Relaxed structures from a DFT study of an O vacancy near the interface of SiO2 on the polar faces of GaN

They can include metastable forms and reference structures, such as a clean host or a free molecule. Learned potentials proposed many of the starting structures, and made any amorphous part.

A periodic cell (Ga79H6N75O72Si33, charge +2), relaxed in r2SCAN:
265
Lattice="11.4786 0 0 -0.4415 11.4701 0 0.483 -0.349 25.1699" pbc="T T T"
N 2.288 8.861 0.417
N 8.45 7.212 0.501
N 4.577 11.125 0.579
N 9.374 4.191 0.677
N 6.238 4.888 0.723
N 3.206 5.733 0.706
N 0.109 6.486 0.706
N 5.399 8.021 0.673
N 1.889 0.483 0.776
N 1 3.475 0.836
N 10.704 9.577 0.804
N 7.707 10.365 0.815
N 10.312 1.195 0.881
N 7.19 1.931 0.873
N 4.1 2.722 0.937
Ga 4.064 9.355 1.219
Ga 8.007 5.437 1.267
Ga 1.867 7.064 1.273
Ga 10.246 7.747 1.255
Ga 7.188 8.558 1.326
Ga 1.017 10.111 1.312
Ga 6.749 0.124 1.383
Ga 3.709 0.89 1.361
Ga 8.97 2.44 1.43
Ga 2.753 3.995 1.442
Ga 11.111 4.744 1.367
Ga 4.986 6.208 1.371
Ga 0.559 1.711 1.491
Ga 5.871 3.191 1.512
Ga 9.441 10.896 1.485
N 8.048 5.496 3.248
N 1.888 7.049 3.244
N 10.241 7.779 3.235
N 4.08 9.321 3.208
N 6.739 0.123 3.334
N 3.666 0.892 3.321
N 11.136 4.724 3.315
N 4.976 6.256 3.305
N 7.179 8.54 3.271
N 1.013 10.08 3.262
N 0.576 1.677 3.404
N 8.942 2.439 3.376
N 5.857 3.192 3.422
N 2.757 3.977 3.365
N 9.405 10.849 3.403
Ga 0.107 6.524 3.908
Ga 8.495 7.261 3.936
Ga 5.404 8.049 3.924
Ga 2.337 8.819 3.928
Ga 10.73 9.544 3.942
Ga 1.901 0.38 3.972
Ga 10.278 1.171 4.023
Ga 7.18 1.903 4.009
Ga 4.076 2.682 4.007
Ga 0.989 3.474 3.999
Ga 9.363 4.24 3.966
Ga 6.305 4.996 3.983
Ga 3.207 5.771 3.952
Ga 7.624 10.317 3.973
Ga 4.534 11.08 3.963
N 1.887 0.377 5.92
N 7.163 1.91 5.944
N 0.989 3.457 5.928
N 9.361 4.238 5.914
N 6.294 4.994 5.929
N 3.22 5.755 5.895
N 0.117 6.516 5.876
N 8.494 7.27 5.898
N 5.416 8.042 5.895
N 2.341 8.822 5.888
N 10.737 9.552 5.894
N 7.624 10.317 5.926
N 4.536 11.084 5.923
N 10.276 1.158 5.966
N 4.07 2.687 5.953
Ga 8.928 2.446 6.544
Ga 11.137 4.724 6.536
Ga 1.897 7.03 6.506
Ga 10.26 7.784 6.537
Ga 9.404 10.814 6.547
Ga 6.747 0.124 6.574
Ga 3.644 0.888 6.563
Ga 0.583 1.668 6.569
Ga 5.85 3.21 6.568
Ga 2.742 3.987 6.564
Ga 8.043 5.502 6.597
Ga 4.975 6.263 6.579
Ga 7.178 8.54 6.575
Ga 4.104 9.303 6.575
Ga 1.005 10.073 6.571
N 1.923 7.027 8.435
N 6.757 0.127 8.534
N 3.638 0.89 8.518
N 0.594 1.657 8.525
N 8.91 2.441 8.474
N 5.837 3.215 8.521
N 2.713 3.995 8.508
N 11.132 4.7 8.482
N 4.981 6.256 8.548
N 10.253 7.783 8.494
N 7.19 8.542 8.547
N 1.007 10.077 8.549
N 9.423 10.799 8.499
N 8.023 5.494 8.564
N 4.122 9.3 8.555
Ga 10.257 1.162 9.022
Ga 0.152 6.506 9.003
Ga 7.157 1.935 9.149
Ga 4.043 2.717 9.084
Ga 9.363 4.208 9.14
Ga 2.326 8.778 9.136
Ga 4.54 11.117 9.131
Ga 1.895 0.384 9.217
Ga 0.97 3.447 9.192
Ga 3.207 5.756 9.19
Ga 8.504 7.265 9.206
Ga 5.454 8.008 9.214
Ga 10.737 9.53 9.2
Ga 7.664 10.328 9.174
Ga 6.259 4.971 9.258
N 10.222 1.171 10.904
N 0.216 6.506 10.872
N 3.981 2.744 10.979
N 7.118 1.938 11.109
N 9.348 4.192 11.084
N 3.219 5.746 11.121
N 2.363 8.778 11.088
N 7.731 10.352 11.132
N 4.531 11.132 11.13
N 0.899 3.416 11.224
N 8.505 7.245 11.194
N 1.916 0.391 11.271
N 6.211 4.941 11.29
N 5.479 8.027 11.257
N 10.783 9.476 11.254
Ga 4.117 9.318 11.473
Ga 11.1 4.826 11.608
Ga 6.789 0.141 11.72
Ga 3.724 1.02 11.722
Ga 0.428 1.563 11.711
Ga 8.917 2.404 11.682
Ga 5.713 3.101 11.749
Ga 10.344 7.584 11.666
Ga 9.536 10.897 11.675
Ga 2.707 3.984 11.824
Ga 8.016 5.427 11.805
Ga 1.883 6.982 11.788
Ga 7.273 8.597 11.886
Ga 1.091 10.023 11.888
Ga 4.899 6.245 11.987
O 10.643 6.02 13.076
O 11.004 0.355 13.198
O 4.87 2.031 13.263
H 1.673 6.924 13.3
H 2.715 3.941 13.359
O 6.679 -0.167 13.484
O 8.972 2.012 13.461
O 8.202 5.262 13.608
O 1.513 9.804 13.64
O 7.456 8.923 13.689
O 4.74 6.316 13.837
Si 9.871 0.949 14.262
Si 9.63 5.567 14.267
Si 7.156 10.348 14.391
Si 4.954 2.418 14.849
O 8.563 11.12 14.757
O 6.023 3.656 14.912
O 3.098 8.032 14.939
Si 2.412 9.488 14.906
O 3.633 10.582 14.945
O 10.194 4.277 15.045
Si 3.904 6.652 15.171
O 9.627 6.837 15.288
O 10.595 1.688 15.514
O 3.517 2.863 15.457
O 2.849 5.446 15.552
O 6.207 10.23 15.739
O 5.439 1.183 15.805
O 0.998 3.484 15.89
Si 4.834 11.051 15.896
Si 10.892 3.203 16.014
O 7.32 5.94 16.044
Si 2.522 3.96 16.098
Si 6.746 4.401 16.155
O 1.598 9.661 16.283
Si 8.519 6.998 16.432
O 4.77 6.887 16.581
O 7.888 3.405 16.706
O 8.253 8.597 16.665
O 10.543 10.036 16.807
O 5.597 4.518 17.314
Si 0.529 9.735 17.442
Si 9.094 9.733 17.463
O 4.356 10.651 17.483
O 10.308 3.334 17.55
O 2.692 3.957 17.727
O 8.172 11.056 17.688
Si 5.247 6.006 17.868
O 9.077 6.53 17.883
Si 8.759 3.295 18.066
O 0.484 8.349 18.288
O 1.006 10.957 18.44
O 6.552 6.525 18.716
O 8.391 1.924 18.849
Si 2.669 5.013 18.928
O 4.024 5.885 18.941
Si 4.926 10.537 18.932
Si 8.161 0.367 19.03
O 1.366 5.944 18.96
O 9.474 9.307 18.993
O 8.301 4.443 19.12
Si 8.087 6.052 19.076
O 6.557 0.013 19.282
Si 0.88 7.384 19.515
Si 1.401 -0.119 19.997
O 4.303 9.571 19.994
O 1.754 1.502 20.183
O 2.152 8.066 20.246
O 2.619 4.05 20.282
O 8.882 -0.211 20.354
Si 9.613 10.144 20.379
O 8.521 6.721 20.468
O 11.156 7.127 20.568
O 10.994 10.986 20.574
Si 2.792 2.563 20.708
O 2.143 10.651 20.833
Si 2.958 9.252 20.955
Si 9.735 7.387 21.305
O 4.103 2.187 21.456
O 9.525 8.988 21.475
O 5.308 -0.008 22.307
O 3.259 8.836 22.462
Si 4.884 1.463 22.762
O 9.656 6.758 22.808
O 5.707 8.936 23.367
O 6.105 2.238 23.452
O 4.881 4.398 23.501
O 11.066 4.59 23.5
O 2.321 5.026 23.519
O 1.113 7.651 23.489
O 1.102 1.166 23.615
O 9.79 2.235 23.574
O 8.368 4.419 23.601
O 6.969 6.546 23.642
O 7.772 -0.268 23.743
O 3.636 1.17 23.799
O 4.289 6.868 23.78
O 8.305 8.629 23.796
Si 2.288 8.688 23.797
O 1.722 10.226 23.76
Ga 5.594 10.668 23.784
O 9.898 10.655 23.785
Ga 0.757 5.895 23.933
Si 8.522 7.044 23.94
Si 9.793 3.77 24.026
Ga 6.607 4.025 23.952
Ga 10.843 0.893 24.094
Si 3.766 5.356 24.091
Si 5.732 7.545 24.079
Si 2.315 0.304 24.195
Si 8.435 10.164 24.218
H 7.655 1.549 25.017
H 1.493 3.09 24.983
H 11.119 9.341 24.957
H 4.629 2.409 25.092

A periodic cell (Ga79H6N75O72Si33, charge +2), relaxed in r2SCAN:
265
Lattice="11.4786 0 0 -0.4415 11.4701 0 0.483 -0.349 25.1699" pbc="T T T"
N 2.261 8.837 0.432
N 8.432 7.177 0.452
N 4.556 11.096 0.585
N 9.354 4.168 0.68
N 6.212 4.863 0.734
N 3.181 5.706 0.711
N 0.092 6.459 0.716
N 5.369 7.987 0.678
N 1.871 0.463 0.789
N 0.977 3.452 0.844
N 10.681 9.552 0.806
N 7.686 10.326 0.805
N 10.284 1.172 0.884
N 7.166 1.904 0.877
N 4.075 2.698 0.944
Ga 10.22 7.719 1.236
Ga 4.039 9.33 1.222
Ga 7.984 5.418 1.255
Ga 1.847 7.041 1.28
Ga 7.17 8.519 1.302
Ga 0.993 10.091 1.314
Ga 6.73 0.091 1.374
Ga 3.689 0.864 1.36
Ga 8.944 2.418 1.426
Ga 2.73 3.969 1.448
Ga 11.089 4.72 1.371
Ga 4.958 6.179 1.378
Ga 0.535 1.686 1.49
Ga 5.847 3.162 1.515
Ga 9.415 10.869 1.474
N 8.023 5.473 3.246
N 10.215 7.75 3.226
N 4.058 9.294 3.216
N 6.715 0.097 3.331
N 3.647 0.867 3.325
N 11.114 4.7 3.321
N 4.947 6.227 3.314
N 1.865 7.018 3.252
N 7.156 8.508 3.258
N 0.989 10.052 3.27
N 0.553 1.654 3.408
N 8.915 2.418 3.374
N 5.832 3.167 3.426
N 2.736 3.952 3.374
N 9.379 10.822 3.396
Ga 0.082 6.5 3.907
Ga 8.474 7.237 3.932
Ga 5.382 8.02 3.918
Ga 2.314 8.786 3.926
Ga 10.701 9.514 3.931
Ga 1.882 0.357 3.965
Ga 10.249 1.148 4.005
Ga 7.155 1.878 4.005
Ga 4.055 2.656 4.01
Ga 0.969 3.453 4.003
Ga 9.34 4.218 3.963
Ga 6.281 4.97 3.984
Ga 3.181 5.743 3.968
Ga 7.597 10.288 3.957
Ga 4.511 11.055 3.963
N 1.871 0.353 5.918
N 10.244 1.137 5.947
N 7.135 1.89 5.943
N 0.974 3.439 5.935
N 9.342 4.219 5.915
N 6.27 4.969 5.936
N 3.193 5.725 5.919
N 0.09 6.493 5.882
N 8.473 7.249 5.903
N 5.392 8.01 5.894
N 2.318 8.777 5.889
N 10.706 9.521 5.889
N 7.593 10.292 5.914
N 4.51 11.058 5.932
N 4.053 2.661 5.961
Ga 0.551 1.644 6.538
Ga 8.901 2.427 6.532
Ga 11.119 4.705 6.542
Ga 1.863 6.992 6.529
Ga 10.238 7.754 6.547
Ga 0.985 10.039 6.533
Ga 9.373 10.794 6.518
Ga 6.726 0.105 6.567
Ga 3.627 0.871 6.572
Ga 5.826 3.187 6.582
Ga 2.732 3.951 6.585
Ga 8.02 5.478 6.592
Ga 4.951 6.234 6.592
Ga 7.15 8.517 6.564
Ga 4.079 9.27 6.562
N 6.738 0.116 8.533
N 3.624 0.874 8.548
N 0.555 1.63 8.483
N 8.88 2.431 8.459
N 5.817 3.2 8.541
N 2.72 3.946 8.539
N 11.126 4.68 8.491
N 1.874 6.979 8.474
N 10.231 7.758 8.531
N 7.153 8.527 8.539
N 4.089 9.26 8.543
N 0.99 10.035 8.5
N 9.387 10.788 8.471
N 8.005 5.477 8.559
N 4.954 6.225 8.569
Ga 10.22 1.152 8.997
Ga 1.838 0.345 9.135
Ga 9.352 4.19 9.133
Ga 0.116 6.461 9.08
Ga 2.294 8.741 9.129
Ga 10.716 9.548 9.133
Ga 4.532 11.065 9.098
Ga 7.139 1.929 9.17
Ga 4.057 2.699 9.16
Ga 0.961 3.402 9.179
Ga 3.179 5.717 9.219
Ga 8.451 7.246 9.187
Ga 5.423 7.981 9.217
Ga 7.637 10.31 9.163
Ga 6.254 4.951 9.283
N 10.187 1.17 10.875
N 0.113 6.469 11.007
N 7.11 1.946 11.124
N 4.037 2.675 11.121
N 9.347 4.18 11.054
N 2.317 8.729 11.074
N 7.701 10.342 11.119
N 4.518 11.066 11.112
N 1.841 0.326 11.156
N 0.924 3.344 11.156
N 3.17 5.695 11.153
N 8.459 7.265 11.209
N 10.77 9.535 11.194
N 6.241 4.948 11.294
N 5.446 8.004 11.257
Ga 10.273 7.721 11.446
Ga 3.618 0.89 11.457
Ga 4.068 9.263 11.485
Ga 9.497 10.916 11.645
Ga 6.77 0.149 11.698
Ga 0.407 1.535 11.673
Ga 8.909 2.408 11.683
Ga 11.107 4.692 11.681
Ga 8.058 5.418 11.823
Ga 1.84 6.946 11.847
Ga 5.774 3.137 11.918
Ga 2.681 3.92 11.879
Ga 7.215 8.616 11.92
Ga 1.083 10.002 11.882
Ga 4.886 6.206 11.957
O 11.083 0.359 13.138
H 2.606 3.855 13.402
O 11.135 5.122 13.438
H 1.658 7.014 13.359
O 6.711 0.009 13.473
O 9.148 2.115 13.466
O 8.45 5.218 13.576
O 1.679 9.9 13.598
O 5.404 2.776 13.681
O 7.345 9.028 13.704
O 4.72 6.224 13.79
Si 9.988 0.98 14.232
Si 9.848 5.29 14.366
Si 7.147 10.491 14.386
O 8.633 11.163 14.657
O 3.282 8.131 14.864
Si 2.571 9.593 14.885
O 3.741 10.729 14.943
Si 3.862 6.635 15.077
Si 4.985 2.752 15.216
O 9.889 6.745 15.18
O 2.683 5.55 15.435
O 10.766 1.644 15.491
O 3.382 2.947 15.484
O 9.929 4.182 15.542
O 6.284 10.467 15.775
O 7.442 6.199 15.87
O 5.398 1.361 15.99
O 5.601 4.116 15.961
Si 4.852 11.197 16.03
Si 2.456 4.101 16.137
Si 10.865 3.083 16.233
O 0.923 3.596 16.224
Si 8.783 7.06 16.299
O 1.759 9.678 16.27
O 4.773 6.697 16.484
Si 6.842 4.886 16.58
O 8.59 8.646 16.571
O 10.757 10.177 16.778
O 7.81 3.718 17.06
Si 0.704 9.773 17.442
Si 9.309 9.843 17.407
O 4.377 10.593 17.492
O 8.379 11.15 17.615
O 10.227 2.903 17.747
O 2.942 4.27 17.692
O 9.14 6.416 17.773
Si 5.212 6.867 18.011
O 6.597 5.796 18.191
O 0.574 8.329 18.189
Si 8.714 3.144 18.278
O 5.684 8.358 18.354
O 1.182 10.922 18.515
Si 5.107 9.864 18.747
O 8.005 1.821 18.869
O 9.644 9.386 18.938
Si 8.098 0.209 18.981
Si 2.844 5.214 18.971
Si 8.23 5.887 18.985
O 4.126 6.224 19.031
O 1.481 6.034 19.094
O 6.266 10.893 19.183
O 8.594 4.366 19.374
Si 0.819 7.453 19.526
Si 1.496 -0.046 20.039
O 4.14 9.521 19.988
O 1.831 1.608 20.117
O 2.889 4.125 20.223
O 8.976 -0.144 20.299
O 8.313 6.852 20.257
Si 9.695 10.217 20.339
O 10.96 7.074 20.37
O 1.857 8.268 20.434
Si 2.917 2.621 20.646
O 11.067 11.058 20.578
Si 2.908 9.357 21.012
O 2.167 10.812 21.016
Si 9.586 7.42 21.162
O 9.501 9.02 21.396
O 4.155 2.208 21.485
O 5.316 -0.025 22.322
O 3.237 8.867 22.511
O 9.482 6.708 22.621
Si 4.879 1.434 22.78
O 5.707 8.908 23.382
O 6.082 2.21 23.51
O 4.86 4.384 23.497
O 11.001 4.636 23.499
O 2.295 4.985 23.523
O 1.081 7.627 23.506
O 1.078 1.168 23.649
O 9.781 2.234 23.57
O 8.334 4.41 23.618
O 6.914 6.519 23.634
O 7.759 -0.292 23.754
O 3.615 1.127 23.801
O 4.242 6.848 23.785
O 8.318 8.598 23.766
Si 2.248 8.676 23.808
O 1.634 10.198 23.81
Ga 5.58 10.64 23.784
O 9.884 10.636 23.785
Ga 0.749 5.874 23.944
Si 8.478 7.002 23.874
Si 9.767 3.765 24.029
Ga 6.576 3.999 23.967
Ga 10.817 0.877 24.091
Si 3.739 5.329 24.094
Si 5.688 7.517 24.085
Si 2.284 0.282 24.2
Si 8.422 10.131 24.204
H 7.62 1.525 25.021
H 1.474 3.059 24.99
H 11.106 9.322 24.959
H 4.609 2.382 25.099

A periodic cell (Ga79H6N75O72Si33, charge +2), relaxed in r2SCAN:
265
Lattice="11.4786 0 0 -0.4415 11.4701 0 0.483 -0.349 25.1699" pbc="T T T"
N 3.09 5.537 0.414
N 2.23 8.762 0.378
N 8.39 7.138 0.48
N 4.527 11.009 0.546
N 9.328 4.112 0.646
N -0.024 6.449 0.613
N 5.29 7.868 0.568
N 6.21 4.77 0.686
N 1.839 0.374 0.783
N 0.92 3.38 0.799
N 10.635 9.498 0.811
N 7.635 10.251 0.8
N 10.248 1.114 0.891
N 7.149 1.829 0.876
N 4.053 2.607 0.92
Ga 1.808 6.937 1.106
Ga 4.885 6.064 1.243
Ga 4.013 9.242 1.171
Ga 3.661 0.777 1.339
Ga 11.061 4.674 1.32
Ga 7.956 5.357 1.255
Ga 10.152 7.701 1.307
Ga 7.078 8.45 1.288
Ga 0.956 10.017 1.307
Ga 6.685 0.023 1.368
Ga 8.918 2.361 1.43
Ga 2.688 3.873 1.358
Ga 0.505 1.613 1.482
Ga 5.82 3.083 1.5
Ga 9.363 10.817 1.482
N 1.836 6.952 3.12
N 7.995 5.428 3.226
N 4.901 6.162 3.203
N 10.182 7.712 3.248
N 7.109 8.455 3.236
N 4.03 9.237 3.165
N 6.685 0.048 3.321
N 3.618 0.81 3.305
N 2.705 3.899 3.295
N 11.086 4.664 3.27
N 0.958 9.998 3.254
N 0.525 1.602 3.395
N 8.891 2.378 3.37
N 5.806 3.116 3.406
N 9.343 10.777 3.397
Ga 6.24 4.927 3.946
Ga 3.146 5.689 3.897
Ga 0.071 6.454 3.879
Ga 8.43 7.192 3.933
Ga 5.335 7.953 3.882
Ga 2.286 8.722 3.874
Ga 10.676 9.485 3.946
Ga 4.481 10.999 3.948
Ga 1.855 0.305 3.962
Ga 10.224 1.105 4.015
Ga 7.129 1.832 4.002
Ga 4.021 2.609 3.98
Ga 0.942 3.409 3.966
Ga 9.317 4.18 3.953
Ga 7.562 10.239 3.961
N 0.082 6.469 5.849
N 2.298 8.758 5.843
N 1.845 0.323 5.911
N 7.119 1.864 5.936
N 4.024 2.638 5.933
N 0.948 3.411 5.899
N 9.32 4.196 5.899
N 6.247 4.949 5.898
N 3.176 5.701 5.851
N 8.449 7.221 5.888
N 5.369 7.98 5.86
N 10.691 9.502 5.888
N 7.579 10.263 5.914
N 4.491 11.028 5.911
N 10.229 1.109 5.956
Ga 8.886 2.405 6.539
Ga 11.1 4.68 6.525
Ga 1.863 6.977 6.495
Ga 10.219 7.734 6.532
Ga 9.361 10.765 6.545
Ga 6.704 0.076 6.564
Ga 3.604 0.84 6.556
Ga 0.539 1.623 6.552
Ga 5.804 3.168 6.559
Ga 2.701 3.94 6.553
Ga 7.995 5.455 6.591
Ga 4.928 6.21 6.569
Ga 7.129 8.488 6.566
Ga 4.058 9.244 6.553
Ga 0.968 10.013 6.553
N 1.899 6.999 8.427
N 6.727 0.105 8.523
N 3.605 0.862 8.518
N 0.555 1.634 8.506
N 8.879 2.425 8.468
N 5.802 3.2 8.517
N 2.684 3.969 8.504
N 11.102 4.676 8.471
N 4.948 6.228 8.543
N 10.223 7.754 8.492
N 7.156 8.514 8.534
N 4.087 9.265 8.538
N 0.974 10.034 8.529
N 9.395 10.769 8.497
N 7.986 5.471 8.559
Ga 10.22 1.138 9.02
Ga 0.127 6.48 9.004
Ga 7.125 1.92 9.149
Ga 4.017 2.697 9.093
Ga 9.331 4.195 9.146
Ga 2.294 8.753 9.149
Ga 4.516 11.079 9.111
Ga 1.841 0.345 9.186
Ga 0.938 3.421 9.194
Ga 3.179 5.731 9.207
Ga 8.471 7.243 9.215
Ga 5.425 7.984 9.218
Ga 10.711 9.502 9.21
Ga 7.632 10.302 9.168
Ga 6.229 4.955 9.284
N 10.194 1.166 10.899
N 0.209 6.505 10.87
N 3.97 2.724 11.004
N 7.103 1.952 11.098
N 9.326 4.211 11.093
N 3.204 5.738 11.146
N 2.338 8.785 11.107
N 7.707 10.356 11.117
N 4.518 11.116 11.126
N 1.858 0.363 11.222
N 0.879 3.411 11.221
N 8.486 7.255 11.201
N 6.193 4.96 11.327
N 5.471 8.038 11.255
N 10.774 9.475 11.295
Ga 4.097 9.305 11.497
Ga 3.647 0.967 11.57
Ga 11.083 4.83 11.617
Ga 6.777 0.159 11.713
Ga 0.4 1.565 11.727
Ga 8.9 2.413 11.678
Ga 10.331 7.578 11.686
Ga 9.514 10.898 11.671
Ga 5.709 3.118 11.812
Ga 1.867 6.982 11.812
Ga 2.688 3.969 11.854
Ga 8.005 5.446 11.857
Ga 7.266 8.618 11.912
Ga 4.876 6.28 12.031
Ga 1.085 10.027 11.967
O 10.656 6.077 13.074
O 11.075 0.458 13.199
H 1.681 7.012 13.332
O 5.025 2.304 13.367
H 2.668 3.936 13.39
O 6.755 -0.064 13.486
O 9.055 2.131 13.467
O 8.237 5.392 13.666
O 7.52 9.028 13.696
O 1.615 9.967 13.72
O 4.671 6.62 13.851
Si 9.955 1.072 14.275
Si 9.677 5.674 14.318
Si 7.237 10.461 14.403
O 8.654 11.23 14.747
Si 5.088 2.661 14.945
O 6.133 3.916 15.044
O 3.761 10.745 14.993
O 10.271 4.393 15.087
Si 2.464 9.74 15.06
O 3.029 8.231 15.203
Si 3.907 6.863 15.261
O 9.753 6.959 15.323
O 10.684 1.822 15.517
O 3.648 3.075 15.572
O 2.889 5.62 15.579
O 5.584 1.375 15.834
O 6.318 10.387 15.768
Si 4.962 11.247 15.934
O 1.101 3.614 15.955
Si 10.996 3.327 16.055
Si 2.609 4.149 16.196
O 7.488 6.144 16.169
Si 6.879 4.613 16.29
O 1.71 10.172 16.439
Si 8.711 7.2 16.519
O 4.871 7.033 16.618
O 8.546 8.821 16.723
O 8.001 3.576 16.809
O 10.705 10.488 17.06
O 5.754 4.726 17.462
O 4.502 10.884 17.531
O 10.424 3.461 17.595
Si 9.266 9.985 17.605
Si 0.714 10.241 17.691
O 2.772 4.232 17.809
O 8.22 11.216 17.828
Si 5.369 6.223 17.954
O 9.243 6.754 17.99
Si 8.89 3.462 18.154
O 0.692 8.786 18.445
O 1.59 -0.02 18.759
O 6.701 6.758 18.782
O 8.543 2.108 18.977
O 4.168 6.131 19.032
O 1.557 6.282 19.002
Si 4.978 10.848 19.015
Si 2.806 5.245 19.052
O 9.628 9.532 19.135
Si 8.244 0.558 19.164
O 8.458 4.646 19.189
Si 8.222 6.252 19.151
O 6.625 0.289 19.403
Si 1.045 7.694 19.585
O 4.283 9.911 20.055
Si 1.487 0.417 20.363
O 2.771 4.348 20.396
O 2.228 8.378 20.437
O 8.94 -0.058 20.49
Si 9.753 10.381 20.521
O 8.651 6.892 20.582
O 11.291 7.319 20.599
O 11.497 -0.154 20.784
O 1.753 1.974 20.882
Si 3.006 9.606 21.098
O 2.182 10.995 21.122
Si 9.893 7.577 21.346
Si 2.783 3.181 21.491
O 9.707 9.163 21.583
O 4.181 2.368 21.65
O 5.358 -0.009 22.258
O 3.309 9.075 22.597
Si 4.861 1.422 22.783
O 2.667 4.159 22.941
O 9.869 6.839 22.906
O 5.179 4.452 23.262
O 1.309 7.424 23.328
O 5.692 8.821 23.326
O 9.755 2.153 23.549
O 8.429 4.405 23.547
O 11.129 4.455 23.48
O 6.981 6.489 23.56
O 4.185 6.689 23.563
O 1.062 1.108 23.686
O 6.047 2.102 23.664
O 8.295 8.568 23.726
Ga 5.537 10.566 23.726
O 7.275 11.117 23.737
O 3.618 0.93 23.797
Si 3.826 5.069 23.765
Si 2.264 8.639 23.787
O 1.463 10.079 23.831
O 9.852 10.586 23.841
Ga 6.712 3.865 23.942
Ga 11.664 6.12 23.859
Si 8.501 6.997 23.921
Si 5.642 7.389 23.949
Si 9.804 3.677 24.005
Ga 10.802 0.817 24.106
Si 2.244 0.17 24.195
Si 8.379 10.088 24.213
H 1.399 2.961 24.947
H 7.587 1.441 25.021
H 11.043 9.297 24.97
H 4.663 2.262 25.08
